Relaxed surfaces of Ti7MoN8 (Fm-3m)

Miller indices refer to the conventional cell with roughly a = 8.5 Å. A slab's termination, or an adsorbate's site, needn't be the most stable one. Unless it was free, the lattice is the bulk crystal's, which may come from another functional.

A (100) slab with F added as an adsorbate (FMo2N16Ti14), relaxed in RPBE with the first 16 atoms held:
33
Lattice="6.0562 0 0 0 6.0562 0 0 0 21.1619" pbc="T T F"
N 0 0 5.979
N 3.028 0 6.111
N 0 3.028 6.111
N 3.028 3.028 6.148
Ti 1.487 1.487 6.275
Ti 4.57 1.487 6.275
Ti 1.487 4.57 6.275
Ti 4.57 4.57 6.275
Mo 0 0 8.28
Ti 3.028 0 8.28
N 1.541 1.541 8.28
N 4.515 1.541 8.28
Ti 0 3.028 8.28
Ti 3.028 3.028 8.28
N 1.541 4.515 8.28
N 4.515 4.515 8.28
N 3.028 3.026 10.331
N 3.028 0 10.462
Ti 1.517 1.517 10.453
Ti 4.539 1.517 10.453
N 0 3.028 10.462
Ti 1.519 4.537 10.458
Ti 4.537 4.537 10.458
N 0 6.055 10.473
Mo 3.028 3.037 12.382
Ti 3.028 0.003 12.463
Ti 0 3.026 12.463
N 1.498 1.499 12.6
N 4.558 1.499 12.6
N 1.496 4.561 12.606
N 4.56 4.561 12.606
Ti 0 6.049 12.82
F 0 0.005 14.652

A (100) slab with F added as an adsorbate (FMo2N16Ti14), relaxed in RPBE with the first 16 atoms held:
33
Lattice="6.0562 0 0 0 6.0562 0 0 0 21.1619" pbc="T T F"
N 1.489 1.489 6.034
N 4.567 1.489 6.034
N 1.489 4.567 6.034
N 4.567 4.567 6.034
Ti 0 0 6.189
Ti 3.028 0 6.228
Ti 0 3.028 6.228
Mo 3.028 3.028 6.26
N 0 0 8.203
N 3.028 0 8.241
Ti 1.514 1.514 8.241
Ti 4.542 1.514 8.241
N 0 3.028 8.241
Ti 1.514 4.542 8.241
Ti 4.542 4.542 8.241
N 3.028 3.028 8.28
Ti 6.025 3.081 10.345
Ti 3.081 6.025 10.345
N 1.524 1.524 10.392
N 4.528 1.534 10.405
Ti 3.048 3.048 10.374
N 1.534 4.528 10.405
N 4.511 4.511 10.434
Mo 6.033 6.033 10.564
Ti 1.465 1.465 12.382
Ti 4.562 1.47 12.415
Ti 1.47 4.562 12.415
N 2.991 2.991 12.46
N 6.055 3.012 12.511
N 3.012 6.055 12.511
Ti 4.563 4.563 12.741
N 6.051 6.051 12.77
F 4.423 4.423 14.563

A (100) slab with F added as an adsorbate (FMo2N16Ti14), relaxed in RPBE with the first 16 atoms held:
33
Lattice="6.0562 0 0 0 6.0562 0 0 0 21.1619" pbc="T T F"
N 0 0 5.979
N 3.028 0 6.111
N 0 3.028 6.111
N 3.028 3.028 6.148
Ti 1.487 1.487 6.275
Ti 4.57 1.487 6.275
Ti 1.487 4.57 6.275
Ti 4.57 4.57 6.275
Mo 0 0 8.28
Ti 3.028 0 8.28
N 1.541 1.541 8.28
N 4.515 1.541 8.28
Ti 0 3.028 8.28
Ti 3.028 3.028 8.28
N 1.541 4.515 8.28
N 4.515 4.515 8.28
N 3.029 3.028 10.349
Ti 1.56 1.56 10.448
Ti 4.497 1.56 10.448
Ti 1.56 4.497 10.448
Ti 4.497 4.497 10.448
N 0 0 10.476
N 3.029 0 10.463
N 0 3.028 10.463
Ti 0.001 0.001 12.459
Ti 3.029 0 12.471
Mo 3.03 3.028 12.545
Ti 6.055 3.029 12.471
N 1.477 1.476 12.599
N 4.582 1.476 12.6
N 1.477 4.581 12.598
N 4.581 4.581 12.598
F 3.029 3.029 14.509
